Relaxed structures from a DFT study of these cases:
- Al on Ga's site near the interface of amorphous Al2O3 on amorphous InGa3Zn2O8
- Al on Ga's site with added H near the interface of amorphous Al2O3 on amorphous InGa3Zn2O8

They can include metastable forms and reference structures, such as a clean host or a free molecule. Learned potentials proposed many of the starting structures, and made any amorphous part.

A periodic cell (Al53Ga29In10O158Zn20), relaxed in r2SCAN:
270
Lattice="11 0 0 0 11 0 0 0 25.3497" pbc="T T T"
Ga 8.349 3.88 0.219
O 7.874 9.359 0.23
O 0.28 9.89 0.291
In 2.494 3.889 0.437
Zn 7.605 0.314 0.706
Zn 3.594 0.672 0.68
O 5.611 7.187 0.747
Ga 5.532 5.214 0.93
Ga 9.588 9.066 0.943
Ga 3.418 7.327 0.991
O 8.948 5.439 1.129
O 3.679 5.458 1.147
O 5.786 3.165 1.198
In 10.977 6.17 1.245
O 1.506 7.712 1.191
O 8.972 2.785 1.588
O 2.987 2.281 1.676
Zn 10.917 2.842 1.711
O 3.29 10.113 1.74
O 0.373 0.965 1.776
Zn 1.446 9.694 1.91
O 9.011 10.534 2.14
O 6.296 0.302 2.151
O 0.791 4.443 2.309
O 9.883 7.771 2.345
Ga 6.056 2.042 2.588
Zn 8.311 6.381 2.742
O 3.933 7.824 2.75
O 6.032 5.478 2.755
O 7.274 7.989 3.061
Ga 10.317 0.34 3.186
Ga 5.635 7.267 3.227
Zn 8.689 3.627 3.257
Ga 2.828 1.963 3.449
Ga 3.86 9.857 3.454
In 7.323 9.996 3.475
O 0.411 9.803 3.631
O 4.668 2.478 3.838
Zn 4.808 4.508 3.835
O 1.008 6.71 3.849
O 7.302 2.372 3.92
Ga 1.305 4.81 4.047
Ga 10.746 8.038 3.974
O 2.848 0.312 4.16
O 8.761 5.206 4.248
O 10.053 1.851 4.269
Zn 2.856 7.114 4.311
O 5.444 9.804 4.388
O 1.775 2.934 4.554
O 3.162 5.179 4.613
O 8.739 10.64 4.921
O 3.004 8.886 5.041
O 5.199 7.226 5.075
Ga 8.375 1.483 5.204
Zn 1.628 10.269 5.195
Ga 5.552 2.394 5.519
O 5.971 4.205 5.545
O 10.122 7.98 5.67
O 0.608 4.722 5.807
Zn 10.738 2.957 5.851
Ga 4.692 8.852 5.939
O 6.724 1.113 6.109
In 7.881 4.955 6.157
Zn 4.93 5.813 6.273
O 8.807 2.854 6.457
In 2.519 3.813 6.452
O 4.107 2.371 6.693
Zn 10.86 6.331 6.655
In 9.235 9.55 6.733
O 0.665 10.24 6.819
O 4.614 10.437 6.998
O 7.19 9.154 7.199
O 1.018 2.516 7.429
O 9.288 5.647 7.405
Ga 6.396 10.79 7.387
O 6.409 5.991 7.542
O 3.774 5.026 7.615
O 1.428 7.072 7.553
O 4.361 8.045 7.722
Zn 1.527 0.654 7.777
O 8.959 0.3 8.014
Ga 0.878 8.727 8
Ga 4.49 1.858 8.409
In 8.111 2.236 8.45
Zn 3.101 6.683 8.465
O 10.113 8.882 8.616
O 6.189 1.149 8.692
In 6.34 7.781 8.718
Ga 3.955 9.746 8.673
Ga 5.521 4.777 8.819
O 3.192 0.677 8.88
O 7.193 3.999 9.034
O 2.173 9.37 9.093
Ga 0.439 2.827 9.207
Zn 8.855 5.262 9.218
O 9.705 3.264 9.505
O 0.387 0.94 9.64
O 4.545 3.26 9.597
O 5.598 9.657 9.623
Ga 9.734 10.952 9.698
O 1.723 4.008 9.828
O 4.885 6.25 9.79
O 7.934 7.114 9.89
O 10.474 6.294 10.023
Ga 9.615 7.908 10.276
Zn 1.978 10.994 10.381
Zn 6.366 0.251 10.548
O 8.3 0.995 10.508
Ga 3.168 3.318 10.799
O 10.223 9.69 10.98
O 2.529 6.947 11.075
In 0.895 5.476 11.182
O 3.17 9.912 11.432
O 2.494 1.774 11.555
In 9.155 2.639 11.598
Ga 4.327 6.351 11.553
Zn 7.759 6.396 11.805
O 5.386 1.137 12.005
O 0.014 3.576 11.957
O 3.62 4.637 12.034
O 8.216 4.52 12.12
O 9.191 7.702 12.213
Ga 2.441 8.461 12.183
O 5.965 7.03 12.264
Zn 3.737 0.335 12.589
O 10.306 1.144 12.823
Ga 1.091 1.588 12.809
Ga 10.099 9.197 12.761
O 0.862 8.438 13.182
O 0.698 5.657 13.293
O 3.83 7.804 13.297
Ga 6.182 1.975 13.389
Al 5.622 8.282 13.472
O 1.993 0.118 13.554
O 8.027 2.16 13.579
O 5.997 3.771 13.697
Al 0.065 4.076 13.673
O 6.168 9.913 13.727
Zn 4.095 4.193 13.808
Al 7.847 4.151 13.806
O 1.284 2.872 14.082
Al 0.693 7.054 14.302
O 9.65 10.026 14.326
Ga 9.406 0.981 14.531
O 9.55 4.062 14.575
O 7.49 5.672 14.748
O 5.466 1.387 15.061
O 4.16 5.708 15.116
O 5.698 7.609 15.14
Al 3.658 7.514 15.151
Al 1.961 10.498 15.191
Al 6.356 10.812 15.223
O 10.262 7.298 15.251
O 3.294 9.335 15.284
O 2.026 6.763 15.358
O 3.281 3.42 15.516
Al 5.876 5.781 15.623
O 7.983 0.346 15.805
Al 8.721 6.522 15.769
Al 9.91 9.023 15.818
O 10.512 1.901 15.863
Al 1.416 2.502 15.857
Al 2.515 5.085 15.929
O 2.263 0.966 16.096
O 0.824 4.266 16.125
O 8.276 8.269 16.103
O 0.586 9.71 16.074
Al 4.782 2.694 16.176
Al 9.857 3.583 16.38
O 5.84 4.119 16.484
O 5.71 9.824 16.521
Al 6.607 8.253 16.719
O 8.133 2.842 16.904
O 9.002 5.175 16.916
Al 4.055 9.421 16.902
O 6.74 6.401 17.145
O 4.019 7.671 17.066
Al 7.998 1.171 17.41
Al 7.364 4.373 17.367
O 4.348 1.939 17.67
O 2.662 5.292 17.665
O 1.567 2.546 17.84
Al 1.093 9.635 17.829
O 2.857 10.23 17.763
Al 2.696 1.051 17.972
O 10.323 3.466 18.228
Al 2.866 6.965 18.203
O 1.429 7.958 18.237
O 10.254 9.117 18.238
O 6.582 0.615 18.314
Al 1.209 4.343 18.291
O 9.382 0.809 18.462
O 6.879 8.552 18.456
O 0.892 0.228 18.646
Al 10.937 1.817 18.598
O 0.156 5.744 18.589
Al 7.29 6.847 18.918
Al 9.512 5.059 18.981
Al 10.784 7.448 18.991
O 7.559 4.767 19.077
O 9.028 6.86 19.098
Al 5.189 1.561 19.219
Al 6.434 10.076 19.394
Al 9.509 10.274 19.389
O 4.765 9.364 19.63
O 3.448 0.965 19.708
O 3.5 6.818 19.814
O 6.018 2.912 20.133
O 1.914 4.266 20.07
O 6.002 6.441 20.07
O 8.008 10.076 20.241
O 0.489 1.913 20.308
Al 1.017 0.165 20.525
Al 6.195 4.701 20.522
O 5.777 0.462 20.617
Al 4.955 7.838 20.635
O 2.137 9.749 20.611
O 9.842 4.704 20.698
O 0.242 7.485 20.706
Al 3.817 10.472 20.685
Al 2.985 5.49 20.835
O 10.462 10.367 20.839
Al 1.369 3.05 21.254
O 4.423 4.603 21.39
Al 6.632 1.812 21.482
Al 0.112 5.817 21.57
Al 1.784 8.151 21.555
O 6.302 8.583 21.604
O 3.656 8.228 21.893
Al 7.669 9.56 21.905
O 8.31 2.344 21.966
O 7.239 4.885 22.026
O 1.871 6.258 21.961
Al 8.921 4.208 22.152
O 1.074 0.402 22.317
O 2.745 2.455 22.264
O 0.493 4.002 22.413
O 3.983 10.933 22.489
Al 10.68 10.18 22.636
Al 4.19 3.397 22.671
O 9.152 9.047 22.744
O 7.169 0.101 22.849
O 5.683 2.461 22.842
O 9.836 6.022 22.797
Al 2.554 0.83 23.062
O 0.875 8.826 23.056
Al 6.629 5.771 23.443
O 5.053 6.389 23.445
Al 8.514 1.368 23.461
Al 4.278 7.92 23.485
Al 5.444 10.803 23.529
Al 9.303 7.466 23.572
O 10.001 0.473 23.908
O 9.305 3.732 23.934
Al 0.069 3.963 24.083
O 7.629 7.109 24.052
O 5.454 9.143 24.154
O 4.089 3.492 24.433
O 2.951 8.027 24.641
O 2.147 0.556 24.717
Al 5.742 2.588 24.764
O 6.68 4.572 24.816
Al 1.12 8.387 24.793
O 5.149 0.867 24.896
O 7.563 1.911 24.864
O 0.96 5.165 24.997
O 10.329 7.696 25.007
O 0.545 2.593 25.098
Al 6.646 8.201 25.085
Al 0.44 0.747 25.253

A periodic cell (Al53Ga29In10O158Zn20), relaxed in HSE06:
270
Lattice="11 0 0 0 11 0 0 0 25.3497" pbc="T T T"
Ga 8.37 3.941 0.223
O 7.862 9.36 0.222
O 0.273 9.898 0.276
In 2.53 3.895 0.402
Zn 7.527 0.303 0.702
Zn 3.583 0.68 0.671
O 5.607 7.191 0.704
Ga 5.539 5.24 0.949
Ga 9.578 9.081 0.925
Ga 3.44 7.333 0.981
O 3.683 5.464 1.117
O 8.943 5.494 1.148
O 5.784 3.184 1.198
In 10.974 6.189 1.236
O 1.511 7.714 1.173
O 8.979 2.862 1.599
O 0.333 0.992 1.733
O 2.964 2.303 1.673
Zn 10.928 2.88 1.654
O 3.274 10.123 1.747
Zn 1.432 9.687 1.888
O 8.972 10.538 2.145
O 6.276 0.355 2.199
O 0.732 4.484 2.345
O 9.871 7.798 2.326
Ga 6.041 2.101 2.618
O 5.98 5.518 2.787
Zn 8.298 6.412 2.774
O 3.925 7.815 2.753
Ga 10.281 0.387 3.131
O 7.241 8 3.107
Zn 8.683 3.67 3.283
Ga 5.605 7.294 3.329
Ga 2.821 2.024 3.459
Ga 3.841 9.883 3.459
In 7.281 10.007 3.477
O 0.367 9.842 3.591
O 7.276 2.448 3.943
O 4.648 2.548 3.86
Zn 4.768 4.585 3.914
O 0.938 6.735 3.894
Ga 10.699 8.086 3.965
O 2.862 0.362 4.142
Ga 1.251 4.824 4.081
O 9.996 1.832 4.287
O 8.684 5.237 4.312
Zn 2.793 7.139 4.295
O 5.411 9.745 4.387
O 1.753 2.96 4.578
O 3.092 5.214 4.668
O 2.946 8.92 5.016
O 8.61 10.671 4.961
Zn 1.589 10.342 5.118
Ga 8.295 1.515 5.217
O 5.124 7.212 5.154
Ga 5.469 2.458 5.567
O 5.896 4.263 5.628
O 10.017 8.025 5.638
O 0.511 4.698 5.823
Zn 10.692 2.907 5.874
Ga 4.599 8.842 5.968
O 6.628 1.155 6.116
In 7.8 4.973 6.215
Zn 4.795 5.861 6.434
O 8.745 2.848 6.508
In 2.428 3.868 6.522
Zn 10.733 6.338 6.59
O 4.038 2.45 6.743
In 9.107 9.577 6.717
O 0.57 10.301 6.703
O 4.53 10.432 6.986
O 7.088 9.177 7.244
Ga 6.296 10.817 7.384
O 0.953 2.476 7.46
O 9.176 5.718 7.478
O 1.312 7.072 7.476
O 3.603 5.095 7.745
O 6.3 6.007 7.671
Zn 1.491 0.6 7.781
O 4.212 8.039 7.786
Ga 0.846 8.761 7.79
O 8.861 0.259 8.109
Ga 4.437 1.927 8.453
In 8.043 2.214 8.502
O 10.106 8.85 8.488
O 6.119 1.169 8.701
Zn 2.85 6.7 8.705
Ga 3.857 9.779 8.662
In 6.17 7.824 8.789
O 3.15 0.736 8.885
O 2.034 9.53 8.912
Ga 5.456 4.835 8.971
O 7.126 3.988 9.08
Ga 0.372 2.741 9.232
Zn 8.778 5.131 9.255
O 9.653 3.221 9.549
O 5.474 9.704 9.625
O 0.258 0.875 9.719
O 4.486 3.304 9.659
Ga 9.592 10.947 9.819
O 1.602 3.955 9.867
Ga 9.49 7.913 9.934
O 4.881 6.299 9.993
O 7.771 7.315 9.991
Zn 1.939 0.054 10.373
O 10.059 6.241 10.38
Zn 6.297 0.24 10.569
O 8.217 1.025 10.582
O 2.091 6.914 10.633
Ga 3.083 3.356 10.844
O 9.767 9.473 11.012
In 0.721 5.404 11.208
O 2.98 9.791 11.346
O 2.456 1.752 11.527
In 9.158 2.613 11.692
Zn 7.813 6.339 11.774
Ga 4.457 6.379 11.791
Ga 2.187 8.275 11.903
O 5.343 0.996 12.091
O 10.979 3.558 12.072
O 3.585 4.669 12.052
O 8.19 4.474 12.152
Zn 3.697 0.128 12.546
O 6.065 6.986 12.459
O 10.308 1.076 12.828
Ga 1.09 1.529 12.812
Ga 9.829 9.087 12.869
O 3.479 7.461 12.993
O 8.444 7.868 13.022
O 0.615 8.315 12.994
O 0.681 5.644 13.311
Ga 6.203 1.867 13.419
O 1.991 0.053 13.525
O 8.046 2.112 13.615
Al 6.75 8.203 13.587
O 6.008 3.67 13.7
Al 0.152 4.06 13.832
Zn 4.131 4.14 13.786
Al 7.844 4.092 13.84
O 6.585 9.929 13.817
O 1.376 2.8 14.05
Al 0.732 7.064 14.286
O 9.741 10.025 14.45
Ga 9.469 0.944 14.584
O 9.552 4.024 14.603
O 7.526 5.605 14.805
Al 3.764 7.505 14.831
O 4.234 5.717 15.028
O 5.542 1.344 15.117
O 5.837 7.613 15.082
O 3.42 9.306 15.1
Al 2.054 10.476 15.161
O 2.119 6.814 15.288
O 10.361 7.283 15.334
Al 6.504 10.814 15.3
O 3.338 3.437 15.518
Al 5.908 5.796 15.634
Al 8.803 6.497 15.744
Al 1.516 2.518 15.826
O 8.087 0.381 15.898
O 10.58 1.91 15.883
O 0.866 4.296 15.909
Al 2.566 5.136 15.869
Al 9.999 8.997 15.949
O 0.728 9.654 16.044
O 2.343 0.963 16.052
O 8.32 8.219 16.109
Al 4.844 2.696 16.167
Al 9.878 3.57 16.386
O 5.874 4.128 16.486
O 5.79 9.801 16.532
Al 6.647 8.216 16.743
Al 4.126 9.358 16.744
O 9.062 5.186 16.939
O 8.178 2.876 16.961
O 4.118 7.643 17.004
O 6.758 6.377 17.18
Al 7.395 4.423 17.364
Al 8.059 1.211 17.468
O 2.669 5.306 17.613
O 2.967 10.202 17.64
O 4.412 1.947 17.663
O 1.646 2.573 17.774
Al 1.219 9.628 17.776
Al 2.783 1.034 17.914
Al 2.952 6.978 18.146
O 10.292 9.125 18.109
O 10.428 3.481 18.199
O 1.498 7.964 18.239
O 6.641 0.62 18.336
Al 1.282 4.345 18.33
O 9.469 0.823 18.468
Al 0.03 1.813 18.528
O 6.938 8.535 18.474
O 1 0.221 18.581
O 0.221 5.743 18.593
Al 7.349 6.835 18.936
Al 9.566 5.072 18.952
Al 10.851 7.447 18.957
O 7.608 4.789 19.085
O 9.095 6.874 19.082
Al 5.242 1.556 19.211
Al 9.564 10.262 19.337
Al 6.478 10.063 19.392
O 4.816 9.363 19.639
O 3.503 0.941 19.663
O 3.564 6.801 19.771
O 6.063 2.915 20.134
O 1.977 4.255 20.065
O 6.061 6.443 20.096
O 0.576 1.907 20.244
O 8.07 10.092 20.217
Al 1.087 0.161 20.473
Al 6.242 4.703 20.527
O 5.817 0.467 20.624
Al 5.005 7.84 20.626
O 2.2 9.752 20.59
O 9.879 4.71 20.677
O 0.282 7.507 20.676
Al 3.877 10.476 20.67
Al 3.038 5.5 20.815
O 10.541 10.335 20.768
Al 1.401 3.044 21.24
O 4.46 4.599 21.388
Al 6.67 1.821 21.482
Al 0.138 5.836 21.528
Al 1.823 8.157 21.528
O 6.348 8.61 21.583
O 1.895 6.257 21.918
O 3.687 8.207 21.875
Al 7.709 9.584 21.88
O 8.344 2.353 21.978
O 7.277 4.882 22.034
Al 8.965 4.223 22.146
O 1.1 0.409 22.268
O 2.773 2.452 22.25
O 0.505 3.989 22.392
O 4.007 10.939 22.476
Al 10.721 10.184 22.583
Al 4.224 3.385 22.654
O 9.192 9.063 22.709
O 7.201 0.105 22.843
O 5.712 2.449 22.844
O 9.876 6.043 22.764
Al 2.571 0.825 23.037
O 0.908 8.834 23.033
Al 6.655 5.774 23.441
O 5.089 6.407 23.419
Al 8.528 1.363 23.463
Al 9.332 7.482 23.54
Al 4.293 7.923 23.476
Al 5.468 10.816 23.511
O 10.032 0.48 23.867
O 9.325 3.783 23.943
O 7.661 7.119 24.026
Al 0.091 3.972 24.065
O 5.466 9.153 24.129
O 4.111 3.481 24.414
O 2.965 8.03 24.632
O 2.151 0.555 24.689
Al 5.767 2.589 24.768
O 6.696 4.594 24.831
Al 1.129 8.396 24.776
O 5.173 0.86 24.901
O 7.583 1.906 24.866
O 0.971 5.15 25.014
O 10.342 7.709 24.983
Al 6.651 8.194 25.049
O 0.563 2.596 25.065
Al 0.44 0.754 25.217

A periodic cell (Al53Ga29In10O158Zn20, charge -1, net moment 1 μB), relaxed in HSE06:
270
Lattice="11 0 0 0 11 0 0 0 25.3497" pbc="T T T"
Ga 8.374 3.95 0.214
O 7.869 9.363 0.206
O 0.282 9.897 0.261
In 2.526 3.896 0.404
Zn 7.552 0.313 0.707
Zn 3.588 0.681 0.676
O 5.6 7.183 0.67
Ga 5.538 5.236 0.948
Ga 9.583 9.084 0.918
Ga 3.445 7.335 0.978
O 3.682 5.465 1.108
O 8.948 5.505 1.124
O 5.778 3.188 1.188
In 10.983 6.19 1.243
O 1.516 7.716 1.167
O 8.985 2.867 1.58
O 0.334 0.984 1.727
O 2.966 2.302 1.669
Zn 10.933 2.873 1.655
O 3.279 10.112 1.733
Zn 1.431 9.697 1.886
O 8.977 10.546 2.121
O 6.276 0.359 2.184
O 0.751 4.477 2.327
O 9.872 7.804 2.317
Ga 6.04 2.105 2.613
O 3.934 7.813 2.746
O 5.982 5.524 2.778
Zn 8.298 6.414 2.758
Ga 10.276 0.386 3.137
O 7.239 8.01 3.067
Zn 8.714 3.656 3.286
Ga 5.613 7.297 3.337
Ga 3.844 9.879 3.449
Ga 2.823 2.027 3.458
In 7.282 10.015 3.469
O 0.369 9.843 3.587
O 4.648 2.549 3.855
O 7.283 2.457 3.922
Zn 4.772 4.588 3.915
O 0.938 6.734 3.86
Ga 10.699 8.085 3.961
O 2.863 0.358 4.125
Ga 1.256 4.822 4.072
O 9.993 1.865 4.258
O 8.694 5.246 4.287
Zn 2.79 7.141 4.284
O 5.414 9.741 4.376
O 1.754 2.965 4.572
O 3.092 5.224 4.656
O 8.639 10.685 4.926
O 2.955 8.917 5.006
Zn 1.597 10.34 5.119
Ga 8.293 1.526 5.203
O 5.145 7.212 5.156
Ga 5.459 2.46 5.572
O 5.895 4.265 5.618
O 10.024 8.027 5.636
O 0.51 4.713 5.81
Zn 10.69 2.918 5.872
Ga 4.608 8.844 5.965
O 6.625 1.147 6.087
In 7.811 4.983 6.193
Zn 4.809 5.859 6.435
O 8.735 2.868 6.488
In 2.424 3.882 6.531
Zn 10.739 6.345 6.596
O 4.027 2.448 6.745
In 9.112 9.588 6.705
O 0.594 10.302 6.715
O 4.533 10.437 6.982
O 7.088 9.176 7.226
Ga 6.305 10.823 7.372
O 0.943 2.492 7.454
O 9.176 5.732 7.475
O 1.304 7.076 7.506
O 6.315 6.001 7.672
Zn 1.504 0.63 7.761
O 3.617 5.101 7.751
O 4.222 8.04 7.772
Ga 0.851 8.772 7.814
O 8.85 0.271 8.085
Ga 4.433 1.927 8.455
In 8.036 2.228 8.484
O 10.106 8.892 8.513
O 6.117 1.168 8.692
Zn 2.871 6.715 8.7
Ga 3.864 9.779 8.658
In 6.183 7.826 8.78
O 3.144 0.732 8.893
Ga 5.46 4.836 8.976
O 2.054 9.497 8.951
O 7.126 3.992 9.133
Ga 0.366 2.743 9.233
Zn 8.776 5.136 9.247
O 9.644 3.222 9.539
O 5.47 9.694 9.634
O 0.256 0.875 9.721
O 4.49 3.3 9.667
Ga 9.594 10.926 9.789
O 1.615 3.958 9.855
Ga 9.493 7.919 9.943
O 4.883 6.308 9.991
O 7.774 7.316 10.004
Zn 1.923 0.044 10.37
O 10.069 6.246 10.376
Zn 6.301 0.231 10.563
O 8.215 0.997 10.581
O 2.131 6.926 10.657
Ga 3.088 3.361 10.845
O 9.774 9.469 11.034
In 0.746 5.423 11.168
O 2.966 9.816 11.386
O 2.46 1.771 11.564
In 9.128 2.594 11.66
Zn 7.806 6.33 11.773
Ga 4.443 6.393 11.782
Ga 2.191 8.291 11.927
O 10.973 3.538 11.995
O 5.349 1.002 12.093
O 3.577 4.68 12.058
O 8.219 4.474 12.182
Zn 3.685 0.171 12.546
O 6.06 6.979 12.466
Ga 1.092 1.56 12.842
O 10.307 1.115 12.868
Ga 9.826 9.075 12.878
O 3.481 7.465 13.013
O 8.444 7.852 13.045
O 0.621 8.312 13.021
O 0.636 5.634 13.297
Ga 6.201 1.871 13.423
O 1.986 0.09 13.556
O 8.041 2.119 13.638
Al 6.748 8.196 13.589
O 6.008 3.674 13.711
Al 0.065 4.046 13.7
Zn 4.135 4.153 13.785
O 6.591 9.922 13.824
Al 7.846 4.079 13.858
O 1.303 2.864 14.096
Al 0.727 7.042 14.289
O 9.743 10.021 14.458
Ga 9.47 0.943 14.6
O 9.57 4.026 14.626
O 7.533 5.591 14.823
Al 3.759 7.497 14.844
O 4.242 5.714 15.046
O 5.542 1.341 15.122
O 5.845 7.607 15.09
O 3.405 9.301 15.11
Al 2.047 10.479 15.176
O 2.114 6.776 15.286
O 10.365 7.272 15.349
Al 6.506 10.813 15.302
O 3.337 3.431 15.515
Al 5.915 5.791 15.643
Al 8.806 6.49 15.758
O 8.089 0.373 15.907
O 10.578 1.902 15.918
Al 1.486 2.516 15.864
Al 2.595 5.122 15.904
Al 10.001 8.989 15.951
O 2.336 0.968 16.064
O 8.325 8.213 16.123
O 0.723 9.653 16.06
Al 4.841 2.69 16.171
O 0.904 4.279 16.151
Al 9.89 3.565 16.414
O 5.872 4.121 16.497
O 5.789 9.8 16.532
Al 6.647 8.214 16.747
Al 4.125 9.363 16.747
O 8.174 2.867 16.964
O 9.06 5.177 16.952
O 4.12 7.649 17.006
O 6.758 6.373 17.189
Al 7.395 4.412 17.372
Al 8.061 1.203 17.477
O 2.729 5.313 17.642
O 2.962 10.201 17.645
O 4.411 1.94 17.668
O 1.644 2.53 17.824
Al 1.216 9.62 17.79
Al 2.781 1.028 17.93
O 10.293 9.11 18.123
O 10.402 3.461 18.232
Al 1.265 4.349 18.232
Al 2.968 6.985 18.16
O 1.504 7.956 18.244
O 6.64 0.61 18.34
O 9.465 0.812 18.481
O 6.937 8.531 18.477
O 0.987 0.2 18.606
Al 0.028 1.805 18.558
O 0.212 5.741 18.574
Al 7.348 6.831 18.942
Al 9.568 5.062 18.961
Al 10.851 7.436 18.96
O 7.604 4.78 19.091
O 9.091 6.865 19.096
Al 5.243 1.544 19.215
Al 9.569 10.252 19.346
Al 6.479 10.055 19.402
O 4.816 9.356 19.64
O 3.509 0.926 19.671
O 3.569 6.814 19.788
O 1.955 4.263 20.037
O 6.065 2.905 20.131
O 6.06 6.438 20.099
O 8.073 10.084 20.221
O 0.564 1.888 20.273
Al 1.08 0.146 20.49
Al 6.237 4.695 20.523
O 5.824 0.458 20.627
Al 5.006 7.834 20.636
O 2.194 9.738 20.588
O 9.88 4.704 20.683
O 0.288 7.49 20.677
Al 3.871 10.457 20.678
Al 3.029 5.487 20.792
O 10.536 10.321 20.784
Al 1.403 3.055 21.219
O 4.453 4.586 21.366
Al 6.67 1.815 21.482
Al 0.149 5.822 21.534
Al 1.827 8.146 21.53
O 6.354 8.609 21.577
O 1.91 6.253 21.916
O 3.691 8.23 21.879
Al 7.713 9.582 21.885
O 8.343 2.349 21.972
O 7.274 4.877 22.029
Al 8.959 4.219 22.143
O 2.77 2.449 22.235
O 1.107 0.384 22.283
O 0.523 3.998 22.389
O 4.008 10.942 22.475
Al 4.218 3.383 22.645
Al 10.722 10.172 22.597
O 9.192 9.057 22.716
O 7.202 0.106 22.841
O 5.709 2.451 22.836
O 9.88 6.037 22.765
Al 2.574 0.83 23.038
O 0.907 8.816 23.031
Al 6.653 5.772 23.434
O 5.088 6.404 23.376
Al 8.531 1.366 23.462
Al 9.335 7.474 23.544
Al 4.298 7.921 23.475
Al 5.469 10.818 23.511
O 10.03 0.478 23.865
O 9.328 3.772 23.93
O 7.66 7.116 24.018
Al 0.094 3.974 24.059
O 5.472 9.153 24.122
O 4.105 3.484 24.403
O 2.969 8.026 24.626
O 2.157 0.563 24.69
Al 5.764 2.592 24.762
O 6.696 4.592 24.819
Al 1.133 8.389 24.776
O 5.166 0.866 24.891
O 7.579 1.907 24.857
O 0.97 5.155 25.006
O 10.346 7.707 24.982
Al 6.658 8.197 25.045
O 0.563 2.596 25.056
Al 0.446 0.754 25.215
